Relaxed point defects in Fe2Pt (I41/amd)

Each is one defect in a periodic cell, named by the atoms that it adds and removes. Nearby atoms may have rearranged, and its site needn't be the most stable one. Unless it was free, the lattice is the bulk crystal's, which may come from another functional.

One interstitial Ni atom (Fe72NiPt36, net moment 228.1 μB), relaxed in r2SCAN with the lattice free:
109
Lattice="-11.0577 0 0 5.5289 5.6875 11.5616 0 22.7588 23.1189" pbc="T T T"
Pt -9.294 0.939 1.03
Pt -5.531 0.928 1.002
Pt -1.768 0.939 1.029
Fe -0.002 1.946 2.824
Fe -7.321 2.859 4.852
Fe -3.742 2.859 4.852
Fe -0.002 2.885 4.977
Pt -7.385 4.733 6.839
Pt -3.677 4.733 6.839
Pt -0.002 4.706 6.84
Fe -9.262 6.617 6.794
Fe -1.8 6.617 6.794
Fe -5.531 6.616 6.971
Fe -1.79 4.637 8.704
Fe 1.786 4.637 8.704
Fe -5.531 4.679 8.719
Fe -7.516 6.617 8.677
Fe -3.546 6.617 8.677
Fe -0.002 6.616 8.694
Fe -5.531 8.554 8.723
Fe -5.531 6.626 10.423
Pt -7.438 8.521 10.547
Pt -3.624 8.521 10.547
Fe -1.839 6.612 10.596
Fe 1.835 6.612 10.596
Pt -0.002 8.534 10.59
Fe -9.231 10.441 10.647
Fe -1.831 10.441 10.647
Fe -5.531 8.628 12.315
Fe -1.825 8.533 12.516
Fe 1.821 8.533 12.516
Pt -7.361 10.447 12.535
Pt -3.701 10.447 12.535
Pt -0.002 10.439 12.586
Fe -1.837 10.601 14.447
Fe 1.833 10.601 14.447
Fe -9.223 14.009 14.444
Fe -1.839 14.009 14.444
Fe -0.002 8.588 14.488
Fe -3.434 8.675 14.47
Fe 3.43 8.675 14.47
Fe -5.531 10.274 14.459
Fe -7.204 12.298 14.464
Fe -3.858 12.298 14.464
Fe -0.002 12.305 14.482
Fe -5.531 14.223 14.458
Pt -7.375 14.176 16.346
Pt -3.687 14.176 16.346
Pt -3.685 10.44 16.356
Pt 3.681 10.44 16.356
Pt -0.002 10.483 16.384
Pt -0.002 14.118 16.378
Fe -9.28 16.062 16.394
Fe -1.782 16.062 16.394
Fe -5.531 12.298 16.466
Fe -1.874 12.305 16.506
Fe 1.869 12.305 16.506
Fe -5.531 16.035 16.555
Fe -7.405 16.115 18.248
Fe -3.656 16.115 18.248
Fe -0.002 16.088 18.284
Pt -9.199 17.992 18.286
Pt -5.531 17.998 18.304
Pt -1.863 17.992 18.286
Pt -5.531 14.206 18.394
Pt -1.856 14.194 18.396
Pt 1.852 14.194 18.396
Fe -5.531 16.133 20.212
Fe -1.955 16.126 20.171
Fe 1.951 16.126 20.171
Fe -7.329 17.988 20.222
Fe -3.733 17.988 20.222
Fe -0.002 18.008 20.162
Fe -5.531 19.852 20.214
Fe -3.741 14.285 20.258
Fe 3.737 14.285 20.258
Fe -0.002 16.088 22.004
Fe -0.002 19.877 21.989
Pt -5.531 17.994 22.123
Pt -1.832 17.993 22.056
Pt 1.828 17.993 22.056
Fe -7.368 19.859 22.208
Fe -3.694 19.859 22.208
Pt -5.531 21.767 22.158
Fe -0.002 21.705 23.867
Fe -3.658 18.001 24.041
Fe -0.002 17.974 23.981
Fe 3.654 18.001 24.041
Pt -5.531 19.862 24.147
Pt -1.807 19.857 24.094
Pt 1.802 19.857 24.094
Fe -7.356 21.767 24.096
Fe -3.706 21.767 24.096
Fe -2.125 21.645 26.02
Fe 2.12 21.645 26.02
Fe -5.531 21.717 26.044
Ni -0.002 22.538 25.983
Fe -7.345 23.704 25.963
Fe -3.717 23.704 25.963
Pt -5.531 23.689 27.843
Pt -1.81 23.682 27.753
Pt 1.806 23.682 27.753
Fe -5.531 25.597 29.84
Fe -1.882 25.561 29.816
Fe 1.878 25.561 29.816
Fe -3.573 25.554 31.727
Fe 3.569 25.554 31.727
Pt -3.631 27.469 33.673
Pt 3.626 27.469 33.673
